Relaxed point defects in Er3ZnN (Pnma)

Each is one defect in a periodic cell, named by the atoms that it adds and removes. Nearby atoms may have rearranged, and its site needn't be the most stable one. Unless it was free, the lattice is the bulk crystal's, which may come from another functional.

One Zn vacancy (Er36N12Zn11), relaxed in r2SCAN:
59
Lattice="-6.6303 0 6.5433 0 -9.2983 6.5433 6.6303 9.2983 6.5433" pbc="T T T"
Zn 0.14 -2.303 3.21
N -3.308 -0.009 3.275
N 3.302 4.629 3.3
Er 1.514 0.389 4.772
Er 1.505 4.257 4.763
Er -1.783 0.372 5.04
Er -0.092 -2.33 6.013
N -0.008 -4.653 6.538
Zn -3.175 -2.306 6.616
N 0.004 0.004 6.56
N 0.003 4.641 6.553
Zn 3.469 6.955 6.632
Er 0.058 -6.977 7.056
Er 0.016 2.321 7.094
Er 1.776 -4.264 8.049
Er -4.822 -4.243 8.035
Er 1.764 -0.46 8.071
Er -4.864 -0.396 8.054
Er 1.767 5.091 8.057
Er -1.535 -4.28 8.308
Er -1.535 -0.375 8.347
Er 5.148 5.046 8.338
Er 5.094 8.926 8.295
Er 3.387 2.319 9.067
Er -3.289 2.323 9.228
Er -3.265 -6.974 9.312
Zn 0.134 -2.347 9.739
Zn 0.155 6.969 9.739
N -3.311 -4.637 9.82
N -3.33 0.019 9.842
N 3.318 0.007 9.783
N 3.318 4.621 9.778
Zn -0.132 -6.978 9.874
Zn -0.189 2.319 9.894
Er 3.273 6.962 10.349
Er -3.357 -2.304 10.367
Er 3.273 -2.345 10.373
Er -5.108 -5.008 11.314
Er 1.528 0.4 11.293
Er 1.522 4.239 11.288
Er -1.789 -5.022 11.589
Er 4.84 0.411 11.551
Er 4.83 4.225 11.561
Er -1.837 0.482 11.664
Er -1.843 4.164 11.669
Er -0.079 -2.31 12.537
Er -0.079 6.956 12.533
Zn -3.448 -6.974 12.98
Zn 3.201 2.315 13.041
N 0.013 0.004 13.084
N 0.017 4.64 13.086
Zn -3.165 -2.332 13.179
Er 0.162 2.322 13.668
Er 1.806 -0.397 14.579
Er -1.53 -4.278 14.89
Er -1.495 -0.413 14.874
Zn -0.123 2.321 16.449
Er 1.531 0.357 17.864
N -0.005 -0.007 19.62

One N vacancy (Er36N11Zn12), relaxed in r2SCAN:
59
Lattice="-6.6303 0 6.5433 0 -9.2983 6.5433 6.6303 9.2983 6.5433" pbc="T T T"
Zn 0.089 -2.323 3.204
N -3.315 0 3.272
N 3.315 4.649 3.272
Zn -0.091 2.313 3.366
Er 1.595 0.382 4.847
Er 1.548 4.272 4.797
Er -1.716 0.384 4.989
Er -0.043 -2.323 6.011
N 0.003 0.001 6.546
Zn 3.219 2.318 6.468
N 0 4.649 6.543
N 0.001 -4.645 6.553
Zn -3.219 -2.319 6.619
Zn 3.414 6.979 6.616
Er 0.046 -6.901 7.12
Er 0.052 2.328 7.075
Er -4.87 -4.267 8.077
Er 1.771 -4.243 8.076
Er -4.868 -0.418 8.146
Er 1.727 -0.386 8.11
Er 1.765 5.04 8.066
Er -1.558 -4.239 8.29
Er -1.574 -0.376 8.257
Er 5.074 5.028 8.287
Er 5.002 8.883 8.292
Er -3.261 -6.961 9.271
Er -3.282 2.329 9.28
Er 3.346 2.33 9.27
Zn 0.097 -2.314 9.747
N -3.318 -4.648 9.814
N -3.322 -0.004 9.807
N 3.322 0.004 9.822
N 3.318 4.648 9.816
Zn -0.097 2.314 9.883
Er -3.346 -2.33 10.359
Er 3.282 -2.329 10.35
Er 3.261 6.961 10.359
Er -5.002 -8.883 11.338
Er -5.074 -5.028 11.343
Er 1.558 4.239 11.34
Er 1.574 0.376 11.373
Er -1.727 0.386 11.52
Er 4.868 0.418 11.484
Er -1.765 -5.04 11.564
Er -1.771 4.243 11.554
Er 4.87 4.267 11.553
Er -0.046 6.901 12.509
Er -0.052 -2.328 12.555
Zn -3.414 -6.979 13.014
Zn 3.219 2.319 13.011
N -0.003 -0.001 13.084
N -0.001 4.645 13.077
Zn -3.219 -2.318 13.162
Er 0.043 2.323 13.619
Er 1.716 -0.384 14.641
Er -1.548 -4.272 14.833
Er -1.595 -0.382 14.783
Zn 0.091 -2.313 16.264
Zn -0.089 2.323 16.426
